Relaxed crystal structures

Pt3Cu2 (R-3m), relaxed in r2SCAN:
{"group": "R-3m", "cell": {"a": 2.72, "c": 32.683}, "sites": [["Pt", "3a", 0, 0, 0], ["Pt", "6c", 0, 0, 0.2038], ["Cu", "6c", 0, 0, 0.3984]]}

V2Pt3 (I4/mmm), relaxed in r2SCAN:
{"group": "I4/mmm", "cell": {"a": 2.724, "c": 19.424}, "sites": [["V", "4e", 0, 0, 0.4007], ["Pt", "2a", 0, 0, 0], ["Pt", "4e", 0, 0, 0.1936]]}

Pt3Cu2 (I4/mmm), no spin, relaxed in r2SCAN:
{"group": "I4/mmm", "cell": {"a": 2.744, "c": 18.365}, "sites": [["Cu", "4e", 0, 0, 0.4028], ["Pt", "2a", 0, 0, 0], ["Pt", "4e", 0, 0, 0.1947]]}

V2Pt3 (I4/mmm), relaxed in PBEsol:
{"group": "I4/mmm", "cell": {"a": 2.694, "c": 19.311}, "sites": [["V", "4e", 0, 0, 0.4005], ["Pt", "2a", 0, 0, 0], ["Pt", "4e", 0, 0, 0.1935]]}

Ni2Pt3 (P-1), no spin, relaxed in r2SCAN:
{"group": "P-1", "cell": {"a": 4.622, "b": 4.65, "c": 7.013, "alpha": 70.77, "beta": 71.59, "gamma": 81.3}, "sites": [["Ni", "2i", 0.2447, 0.2476, 0.2524], ["Ni", "2i", 0.2477, 0.6448, 0.4491], ["Pt", "2i", 0.2479, 0.0611, 0.6344], ["Pt", "2i", 0.25, 0.8468, 0.0574], ["Pt", "2i", 0.2583, 0.4634, 0.8374]]}

Sr2Pt3 (Cmce), relaxed in r2SCAN:
{"group": "Cmce", "cell": {"a": 5.48, "b": 10.117, "c": 8.363}, "sites": [["Sr", "8f", 0, 0.1566, 0.4067], ["Pt", "4a", 0, 0, 0], ["Pt", "8e", 0.25, 0.4074, 0.25]]}

Sr2Pt3 (R-3m), relaxed in r2SCAN:
{"group": "R-3m", "cell": {"a": 5.417, "c": 13.738}, "sites": [["Sr", "6c", 0, 0, 0.3781], ["Pt", "9d", 0.5, 0, 0.5]]}
